Relaxed crystal structures

LiAgGeO2 (P42/mnm), relaxed in r2SCAN:
{"group": "P4_2/mnm", "cell": {"a": 7.794, "c": 5.212}, "sites": [["Li", "4d", 0, 0.5, 0.25], ["Ag", "4f", 0.1285, 0.1285, 0], ["Ge", "4g", 0.29, 0.71, 0], ["O", "8i", 0.0634, 0.6782, 0]]}

LiAgGeO2 (Iba2), relaxed in r2SCAN:
{"group": "Iba2", "cell": {"a": 5.789, "b": 18.647, "c": 4.992}, "sites": [["Li", "8c", 0.3405, 0.0433, 0.172], ["Ag", "8c", 0.3614, 0.243, 0.5044], ["Ge", "8c", 0.1735, 0.1267, 0.6606], ["O", "8c", 0.3432, 0.0567, 0.5564], ["O", "8c", 0.1129, 0.1115, 0.015]]}

LiAgGeO2 (Cm), relaxed in r2SCAN:
{"group": "Cm", "cell": {"a": 4.935, "b": 8.529, "c": 40.439, "beta": 90.33}, "sites": [["Li", "2a", 0, 0, 0], ["Ge", "4b", 0, 0.3327, -0.0001], ["O", "2a", 0.6398, 0, 0.0263], ["O", "4b", 0.1817, 0.1801, 0.026], ["O", "2a", 0.3601, 0, 0.9735], ["O", "4b", 0.8183, 0.18, 0.9737], ["Li", "2a", 0.3347, 0, 0.0589], ["Li", "4b", 0.3334, 0.3396, 0.0588], ["Li", "2a", 0.6662, 0, 0.9411], ["Li", "4b", 0.6657, 0.3396, 0.9412], ["O", "2a", 0.028, 0, 0.0912], ["O", "4b", 0.4854, 0.1798, 0.0914], ["O", "2a", 0.9719, 0, 0.9086], ["O", "4b", 0.5147, 0.1798, 0.9084], ["Li", "2a", 0.668, 0, 0.1177], ["Ge", "4b", 0.6671, 0.3323, 0.1176], ["Li", "2a", 0.3321, 0, 0.8823], ["Ge", "4b", 0.3329, 0.3323, 0.8822], ["O", "2a", 0.3073, 0, 0.1442], ["O", "4b", 0.8494, 0.1802, 0.1436], ["O", "2a", 0.6926, 0, 0.8556], ["O", "4b", 0.1507, 0.1801, 0.8561], ["Li", "2a", 0.0081, 0, 0.1767], ["Li", "4b", -0.0077, 0.3442, 0.1766], ["Li", "2a", -0.0072, 0, 0.8234], ["Li", "4b", 0.0066, 0.3442, 0.8234], ["O", "2a", 0.7088, 0, 0.2083], ["O", "4b", 0.1416, 0.1891, 0.2086], ["O", "2a", 0.2911, 0, 0.7915], ["O", "4b", 0.8584, 0.1891, 0.7911], ["Ge", "4b", 0.332, 0.3331, 0.2336], ["Ge", "4b", 0.668, 0.3331, 0.7663], ["O", "2a", -0.0119, 0, 0.2606], ["O", "4b", 0.5051, 0.1717, 0.2607], ["O", "2a", 0.0116, 0, 0.7392], ["O", "4b", 0.4949, 0.1715, 0.7391], ["Ge", "2a", 0.3333, 0, 0.2803], ["Ge", "2a", 0.6667, 0, 0.7196], ["Ge", "2a", 0.3394, 0, 0.3428], ["Ag", "4b", 0.3398, 0.3333, 0.3515], ["Ag", "2a", 0.6757, 0, 0.4118], ["Ag", "4b", 0.677, 0.3337, 0.4117], ["Ge", "2a", 0.3466, 0, 0.4712], ["Ag", "4b", 0.347, 0.3332, 0.4718], ["Ag", "2a", 0.6779, 0, 0.5314], ["Ag", "4b", 0.68, 0.334, 0.5315], ["Ag", "2a", 0.347, 0, 0.5907], ["Ag", "4b", 0.3475, 0.3332, 0.5902], ["Ge", "2a", 0.6789, 0, 0.6575], ["Ag", "4b", 0.6787, 0.333, 0.651]]}

LiAgGeO2 (P21/c), relaxed in r2SCAN:
{"group": "P2_1/c", "cell": {"a": 37.43, "b": 5.814, "c": 4.963, "beta": 93.5}, "sites": [["Ge", "4e", 0.0301, 0.9212, 0.048], ["O", "4e", 0.0356, 0.8613, 0.4046], ["O", "4e", 0.0647, 0.0916, 0.9583], ["Li", "4e", 0.0708, 0.0911, 0.574], ["Li", "4e", 0.1146, 0.0911, 0.0942], ["O", "4e", 0.1207, 0.0915, 0.4841], ["O", "4e", 0.1498, 0.8613, 0.9572], ["Ge", "4e", 0.1553, 0.9212, 0.6057], ["Ge", "4e", 0.2156, 0.0787, 0.5655], ["O", "4e", 0.2211, 0.1389, 0.2142], ["O", "4e", 0.25, 0.9076, 0.6873], ["Li", "4e", 0.2562, 0.9094, 0.0767], ["Li", "4e", 0.2999, 0.9091, 0.5995], ["O", "4e", 0.3062, 0.9083, 0.2156], ["O", "4e", 0.3345, 0.1376, 0.7683], ["Ge", "4e", 0.3416, 0.0739, 0.1293], ["Ag", "4e", 0.4036, 0.8807, 0.2112], ["Ag", "4e", 0.4052, 0.3811, 0.2121], ["Ag", "4e", 0.4686, 0.1263, 0.0693], ["Ag", "4e", 0.4675, 0.6261, 0.0721]]}

LiAgGeO2 (Cm), relaxed in r2SCAN:
{"group": "Cm", "cell": {"a": 4.939, "b": 8.55, "c": 39.974, "beta": 87.66}, "sites": [["Li", "2a", 0, 0, 0], ["Ge", "4b", 0, 0.3327, 0], ["O", "2a", 0.6296, 0, 0.0267], ["O", "4b", 0.1719, 0.1803, 0.0264], ["O", "2a", 0.3704, 0, 0.9732], ["O", "4b", 0.8281, 0.1803, 0.9735], ["Li", "2a", 0.3123, 0, 0.0596], ["Li", "4b", 0.3116, 0.3396, 0.0595], ["Li", "2a", 0.6881, 0, 0.9404], ["Li", "4b", 0.6881, 0.3396, 0.9405], ["O", "2a", -0.006, 0, 0.0924], ["O", "4b", 0.4509, 0.18, 0.0926], ["O", "2a", 1.0061, 0, 0.9075], ["O", "4b", 0.5492, 0.18, 0.9073], ["Li", "2a", 0.6236, 0, 0.1192], ["Ge", "4b", 0.6228, 0.3323, 0.1191], ["Li", "2a", 0.3764, 0, 0.8808], ["Ge", "4b", 0.3773, 0.3323, 0.8809], ["O", "2a", 0.2528, 0, 0.146], ["O", "4b", 0.7953, 0.1804, 0.1454], ["O", "2a", 0.7473, 0, 0.8539], ["O", "4b", 0.2048, 0.1804, 0.8545], ["Li", "2a", -0.0589, 0, 0.1788], ["Li", "4b", 0.9261, 0.3443, 0.1788], ["Li", "2a", 1.0594, 0, 0.8213], ["Li", "4b", 0.0736, 0.3443, 0.8212], ["O", "2a", 0.6304, 0, 0.2108], ["O", "4b", 0.0626, 0.1896, 0.2113], ["O", "2a", 0.3698, 0, 0.7891], ["O", "4b", 0.9377, 0.1897, 0.7886], ["Ge", "4b", 0.2437, 0.3333, 0.2364], ["Ge", "4b", 0.7566, 0.3334, 0.7635], ["O", "2a", 0.8901, 0, 0.2636], ["O", "4b", 0.4069, 0.1714, 0.264], ["O", "2a", 0.1099, 0, 0.7364], ["O", "4b", 0.5933, 0.1712, 0.7359], ["Ge", "2a", 0.2271, 0, 0.2841], ["Ge", "2a", 0.7734, 0, 0.7158], ["Ag", "2a", 0.1052, 0, 0.3462], ["Ag", "4b", 0.1079, 0.3328, 0.3479], ["Ge", "2a", 0.7758, 0, 0.4043], ["Ag", "4b", 0.7606, 0.3354, 0.4091], ["Ag", "2a", 0.3694, 0, 0.4715], ["Ag", "4b", 0.3717, 0.3344, 0.4683], ["Ge", "2a", 0.6881, 0, 0.5263], ["Ag", "4b", 0.6743, 0.3325, 0.5313], ["Ge", "2a", 0.2591, 0, 0.5973], ["Ag", "4b", 0.2731, 0.3347, 0.5916], ["Ag", "2a", -0.0742, 0, 0.6545], ["Ag", "4b", -0.0753, 0.3325, 0.6533]]}

LiAgGeO2 (Cm), no spin, relaxed in r2SCAN:
{"group": "Cm", "cell": {"a": 4.944, "b": 8.549, "c": 40.073, "beta": 95.89}, "sites": [["Li", "2a", 0, 0, 0], ["Ge", "4b", -0.0001, 0.3327, 0], ["O", "2a", 0.6604, 0, 0.0267], ["O", "4b", 0.2026, 0.1803, 0.0264], ["O", "2a", 0.3394, 0, 0.9731], ["O", "4b", 0.7972, 0.1802, 0.9734], ["Li", "2a", 0.3815, 0, 0.0598], ["Li", "4b", 0.3806, 0.3396, 0.0596], ["Li", "2a", 0.619, 0, 0.9403], ["Li", "4b", 0.619, 0.3396, 0.9404], ["O", "2a", 0.1012, 0, 0.0925], ["O", "4b", 0.5581, 0.18, 0.0927], ["O", "2a", 0.8988, 0, 0.9073], ["O", "4b", 0.4419, 0.18, 0.9071], ["Li", "2a", 0.7618, 0, 0.1194], ["Ge", "4b", 0.7609, 0.3323, 0.1193], ["Li", "2a", 0.2383, 0, 0.8806], ["Ge", "4b", 0.2392, 0.3323, 0.8806], ["O", "2a", 0.4219, 0, 0.1462], ["O", "4b", 0.9641, 0.1804, 0.1457], ["O", "2a", 0.578, 0, 0.8536], ["O", "4b", 0.0359, 0.1804, 0.8542], ["Li", "2a", 0.1482, 0, 0.1791], ["Li", "4b", 1.133, 0.3443, 0.1791], ["Li", "2a", 0.8524, 0, 0.8209], ["Li", "4b", -0.1336, 0.3444, 0.8209], ["O", "2a", 0.8753, 0, 0.2112], ["O", "4b", 0.3076, 0.1896, 0.2116], ["O", "2a", 0.1251, 0, 0.7887], ["O", "4b", 0.6927, 0.1897, 0.7882], ["Ge", "4b", 0.5182, 0.3332, 0.2369], ["Ge", "4b", 0.4822, 0.3333, 0.763], ["O", "2a", 1.1961, 0, 0.2641], ["O", "4b", 0.7132, 0.1714, 0.2644], ["O", "2a", -0.196, 0, 0.7359], ["O", "4b", 0.2869, 0.1711, 0.7353], ["Ge", "2a", 0.5569, 0, 0.2846], ["Ge", "2a", 0.4438, 0, 0.7152], ["Ag", "2a", 0.5403, 0, 0.3473], ["Ag", "4b", 0.5458, 0.3335, 0.3487], ["Ge", "2a", 0.2837, 0, 0.4067], ["Ag", "4b", 0.2696, 0.3349, 0.4094], ["Ag", "2a", 0.6638, 0, 0.4715], ["Ag", "4b", 0.6626, 0.3338, 0.4688], ["Ge", "2a", 0.3592, 0, 0.527], ["Ag", "4b", 0.3782, 0.3323, 0.5315], ["Ge", "2a", 0.8041, 0, 0.5976], ["Ag", "4b", 0.8055, 0.3346, 0.5916], ["Ag", "2a", 0.5296, 0, 0.6539], ["Ag", "4b", 0.5286, 0.3325, 0.6535]]}

LiAgGeO2 (I-4), relaxed in r2SCAN:
{"group": "I-4", "cell": {"a": 9.121, "c": 7.242}, "sites": [["Li", "8g", 0.4022, 0.9051, 0.1134], ["Ag", "8g", 0.0987, 0.1845, 0.4347], ["Ge", "8g", 0.1823, 0.0891, 0.1355], ["O", "8g", 0.3782, 0.1163, 0.109], ["O", "8g", 0.184, 0.8973, 0.0596]]}

LiAgGeO2 (P1), relaxed in r2SCAN:
{"group": "P1", "cell": {"a": 4.94, "b": 4.936, "c": 40.057, "alpha": 90.34, "beta": 89.81, "gamma": 120.05}, "sites": [["Li", "1a", 0, 0, 0], ["Ge", "1a", 0.3328, 0.6654, 0], ["Ge", "1a", 0.6673, 0.3346, 0], ["O", "1a", 0.6384, 0.0013, 0.0267], ["O", "1a", 0.3607, 0.3617, 0.0264], ["O", "1a", 0.0004, 0.6408, 0.0264], ["O", "1a", 0.3618, -0.0012, 0.9734], ["O", "1a", 0.6394, 0.6384, 0.9737], ["O", "1a", 0.9998, 0.3593, 0.9736], ["Li", "1a", 0.3311, 0.0026, 0.0594], ["Li", "1a", 0.6705, 0.6817, 0.0594], ["Li", "1a", 0.9913, 0.3234, 0.0593], ["Li", "1a", 0.6686, -0.0026, 0.9405], ["Li", "1a", 0.3295, 0.3182, 0.9406], ["Li", "1a", 0.0087, 0.6765, 0.9406], ["O", "1a", 0.0237, 0.004, 0.0922], ["O", "1a", 0.6606, 0.3639, 0.0924], ["O", "1a", 0.3008, 0.6441, 0.0924], ["O", "1a", 0.9764, -0.004, 0.9078], ["O", "1a", 0.3395, 0.6361, 0.9077], ["O", "1a", 0.6993, 0.3559, 0.9077], ["Li", "1a", 0.662, 0.0052, 0.1188], ["Ge", "1a", -0.0065, 0.6698, 0.1188], ["Ge", "1a", 0.3288, 0.3406, 0.1188], ["Li", "1a", 0.338, -0.0052, 0.8812], ["Ge", "1a", 0.0066, 0.3302, 0.8812], ["Ge", "1a", 0.6713, 0.6594, 0.8812], ["O", "1a", 0.2999, 0.0065, 0.1456], ["O", "1a", 0.0225, 0.3671, 0.1451], ["O", "1a", 0.6619, 0.6458, 0.1451], ["O", "1a", 0.7002, -0.0064, 0.8544], ["O", "1a", 0.9776, 0.6329, 0.855], ["O", "1a", 0.3383, 0.3543, 0.855], ["Li", "1a", -0.0013, 0.0075, 0.1783], ["Li", "1a", 0.3284, 0.6962, 0.1783], ["Li", "1a", 0.6397, 0.3194, 0.1783], ["Li", "1a", 1.0007, -0.0079, 0.8217], ["Li", "1a", 0.6717, 0.3038, 0.8217], ["Li", "1a", 0.3599, 0.6806, 0.8218], ["O", "1a", 0.6988, 0.0092, 0.2103], ["O", "1a", 0.3203, 0.388, 0.2107], ["O", "1a", 0.9414, 0.6305, 0.2107], ["O", "1a", 0.3012, -0.0092, 0.7897], ["O", "1a", 0.68, 0.6121, 0.7893], ["O", "1a", 0.0586, 0.3696, 0.7893], ["Ge", "1a", 0.6533, 0.6766, 0.2358], ["Ge", "1a", -0.0129, 0.3442, 0.2358], ["Ge", "1a", 0.3468, 0.3235, 0.7642], ["Ge", "1a", 0.013, 0.6559, 0.7642], ["O", "1a", 0.9753, 0.0119, 0.2631], ["O", "1a", 0.6637, 0.3548, 0.2632], ["O", "1a", 0.3202, 0.6684, 0.2632], ["O", "1a", 0.0249, -0.0114, 0.7369], ["O", "1a", 0.3367, 0.6452, 0.7368], ["O", "1a", 0.6795, 0.3314, 0.7368], ["Ge", "1a", 0.3193, 0.0125, 0.2832], ["Ge", "1a", 0.6809, -0.0125, 0.7168], ["Ag", "1a", 0.3192, 0.006, 0.3466], ["Ge", "1a", 0.6521, 0.674, 0.3526], ["Ag", "1a", -0.0136, 0.3385, 0.3499], ["Ag", "1a", 0.6533, -0.0001, 0.4093], ["Ag", "1a", -0.0087, 0.6763, 0.4089], ["Ag", "1a", 0.3294, 0.3389, 0.4091], ["Ag", "1a", 0.3302, 0.0005, 0.4701], ["Ge", "1a", 0.6698, 0.6653, 0.4688], ["Ag", "1a", 0.0008, 0.3391, 0.4694], ["Ag", "1a", 0.6733, -0.0072, 0.5294], ["Ag", "1a", 0.0053, 0.6606, 0.5313], ["Ag", "1a", 0.3407, 0.3295, 0.5307], ["Ag", "1a", 0.3467, -0.0098, 0.5901], ["Ag", "1a", 0.6799, 0.6639, 0.5906], ["Ag", "1a", 0.0062, 0.3231, 0.5903], ["Ag", "1a", 0.6802, -0.0096, 0.6535], ["Ge", "1a", 0.0142, 0.6566, 0.6463], ["Ag", "1a", 0.3464, 0.3235, 0.6498]]}

LiGeO2 (Pccn), relaxed in r2SCAN:
{"group": "Pccn", "cell": {"a": 5.837, "b": 13.853, "c": 4.939}, "sites": [["Ge", "8e", 0.9212, 0.0812, 0.0349], ["O", "8e", 0.861, 0.0959, 0.3904], ["O", "8e", 0.0914, 0.1745, 0.9301], ["Li", "8e", 0.0915, 0.191, 0.5416]]}

LiAgGeO2 (P21/c), relaxed in r2SCAN:
{"group": "P2_1/c", "cell": {"a": 17.213, "b": 9.02, "c": 5.163, "beta": 92.89}, "sites": [["Li", "4e", 0.0957, 0.1778, 0.3678], ["Li", "4e", 0.107, 0.5086, 0.343], ["Li", "4e", 0.2043, 0.5157, 0.7457], ["Ag", "4e", 0.4258, 0.1724, 0.8123], ["Ag", "4e", 0.4363, 0.5057, 0.8156], ["Ag", "4e", 0.4378, 0.6666, 0.3326], ["Ge", "4e", 0.0457, 0.6544, 0.8244], ["Ge", "4e", 0.2771, 0.1696, 0.7441], ["Ge", "4e", 0.2914, 0.6602, 0.2566], ["O", "4e", 0.0546, 0.1522, 0.6947], ["O", "4e", 0.077, 0.6834, 0.1566], ["O", "4e", 0.0977, 0.5091, 0.7059], ["O", "4e", 0.2244, 0.1909, 0.4273], ["O", "4e", 0.2319, 0.5022, 0.3562], ["O", "4e", 0.2484, 0.6874, 0.9307]]}
